Relaxed point defects in Cs12KAu4 (Im-3)

Each is one defect in a periodic cell, named by the atoms that it adds and removes. Nearby atoms may have rearranged, and its site needn't be the most stable one. Unless it was free, the lattice is the bulk crystal's, which may come from another functional.

One Cs vacancy (Au12Cs35K3), relaxed in r2SCAN:
50
Lattice="0 -13.8815 0 0 0 13.8815 -20.8223 20.8223 -20.8223" pbc="T T T"
Au -17.402 17.392 -17.28
Cs -18.214 13.856 -16.586
Cs -16.807 9.668 -13.971
K -13.969 13.779 -13.946
Cs -16.552 4.155 -13.809
Cs -18.133 13.892 -11.127
Au -10.496 3.417 -10.451
Au -17.383 10.399 -10.426
Au -17.367 17.347 -10.33
Cs -13.883 11.146 -9.746
Cs -13.917 2.587 -9.613
Cs -16.598 6.937 -9.596
Cs -11.194 6.898 -9.631
Cs -9.53 -2.792 -7.001
Cs -9.576 2.634 -6.995
Cs -18.138 11.176 -6.926
Cs -18.203 16.674 -6.866
Cs -13.713 11.294 -4.366
Cs -11.116 6.896 -4.334
Cs -13.926 2.694 -4.231
Cs -16.585 7.007 -4.198
Au -17.04 10.54 -3.563
Au -10.326 -3.524 -3.51
Au -10.421 3.414 -3.526
Au -3.455 -3.476 -3.389
Cs -6.939 4.205 -2.805
Cs -6.905 -4.353 -2.672
Cs -9.628 -0.043 -2.69
Cs -4.224 -0.003 -2.655
Cs -11.292 4.149 -0.061
Cs -11.246 9.574 -0.054
Cs -2.685 -9.646 0.014
K 0 -13.744 0.133
Cs -2.619 -4.148 0.075
Cs -9.706 -0.045 2.606
Cs -7.109 4.353 2.575
Cs -6.896 -4.246 2.71
Cs -4.238 0.066 2.743
Au -3.782 3.599 3.377
Au -10.402 10.354 3.414
Au -3.42 -3.43 3.542
Cs -2.608 -6.966 4.236
Cs 0 -2.408 4.358
Cs -4.015 2.727 6.852
K -6.853 6.839 6.876
Cs -4.27 -2.786 7.013
Cs 0 -11.253 9.621
Cs -2.69 -6.93 9.695
Cs 0 -2.655 9.754
Au -3.44 -10.423 10.396

One K vacancy (Au12Cs36K2), relaxed in r2SCAN:
50
Lattice="0 -13.8815 0 0 0 13.8815 -20.8223 20.8223 -20.8223" pbc="T T T"
Au -17.369 10.403 -17.362
Au -17.369 17.36 -17.362
Cs -18.138 13.882 -16.572
Cs -16.584 4.25 -13.882
Cs -16.584 9.632 -13.882
K -13.918 13.882 -13.882
Cs -18.138 13.882 -11.191
Au -10.411 3.47 -10.411
Au -17.369 10.403 -10.401
Au -10.411 10.411 -10.411
Au -17.369 17.36 -10.401
Cs -13.893 2.683 -9.647
Cs -11.175 6.941 -9.609
Cs -13.893 11.199 -9.647
Cs -16.679 6.941 -9.541
Cs -9.603 -2.719 -6.941
Cs -9.603 2.719 -6.941
Cs -18.22 11.115 -6.941
Cs -18.22 16.648 -6.941
Cs -16.679 6.941 -4.34
Cs -11.175 6.941 -4.273
Cs -13.893 2.683 -4.235
Cs -13.893 11.199 -4.235
Au -10.411 3.47 -3.47
Au -10.411 10.411 -3.47
Cs -6.929 -4.258 -2.706
Cs -9.647 0 -2.668
Cs -6.929 4.258 -2.706
Cs -4.143 0 -2.6
Cs -2.602 -9.707 0
Cs -2.602 -4.174 0
Cs -11.219 4.222 0
Cs -11.219 9.66 0
Cs -4.143 0 2.6
Cs -6.929 -4.258 2.706
Cs -9.647 0 2.668
Cs -6.929 4.258 2.706
Au -3.453 -10.419 3.461
Au -3.453 -3.462 3.461
Cs 0 -11.278 4.17
Cs 0 -2.604 4.17
Cs -2.684 -6.941 4.251
K -6.904 -6.941 6.941
Cs -4.238 -2.691 6.941
Cs -4.238 2.691 6.941
Cs -2.684 -6.941 9.631
Cs 0 -11.278 9.711
Cs 0 -2.604 9.711
Au -3.453 -10.419 10.421
Au -3.453 -3.462 10.421

One Au vacancy (Au11Cs36K3), relaxed in r2SCAN:
50
Lattice="0 -13.8815 0 0 0 13.8815 -20.8223 20.8223 -20.8223" pbc="T T T"
K -20.815 6.968 -20.787
Au -17.352 17.352 -17.352
Cs -18.214 14.011 -16.48
Cs -16.557 4.242 -13.871
Cs -16.45 9.552 -13.743
Cs -18.089 13.889 -11.268
Cs -20.799 18.165 -11.166
Au -10.459 3.486 -10.422
Au -17.352 10.411 -10.411
Au -17.352 17.352 -10.411
Cs -13.905 2.657 -9.656
Cs -16.614 6.934 -9.555
Cs -11.2 6.965 -9.616
Cs -13.858 11.212 -9.649
Cs -18.254 11.271 -7.079
Cs -9.466 -2.687 -6.991
Cs -18.147 16.58 -6.951
Cs -9.684 2.739 -6.943
K -6.941 6.941 -6.941
Cs -13.636 11.304 -4.358
Cs -16.49 6.811 -4.343
Cs -11.127 6.957 -4.268
Cs -13.873 2.633 -4.203
Au -10.283 -3.45 -3.517
Au -10.409 3.48 -3.458
Au -3.497 3.459 -3.449
Cs -6.863 -4.295 -2.703
Cs -9.567 0.027 -2.66
Cs -4.19 -0.021 -2.658
Cs -6.952 4.294 -2.683
Cs -2.728 -9.687 0.038
Cs -2.612 -4.247 0.005
Cs -11.269 4.247 -0.005
Cs -11.153 9.687 -0.038
K -13.889 13.854 -0.036
Cs -6.929 -4.294 2.683
Cs -9.692 0.021 2.658
Cs -4.315 -0.027 2.66
Cs -7.019 4.295 2.703
Au -10.384 -3.459 3.449
Au -3.472 -3.48 3.458
Au -3.599 3.45 3.517
Cs -0.008 -2.633 4.203
Cs -2.755 -6.957 4.268
Cs -0.246 -11.304 4.358
Cs -4.197 -2.739 6.943
Cs -4.416 2.687 6.991
Cs -0.024 -11.212 9.649
Cs -2.681 -6.965 9.616
Au -3.422 -3.486 10.422
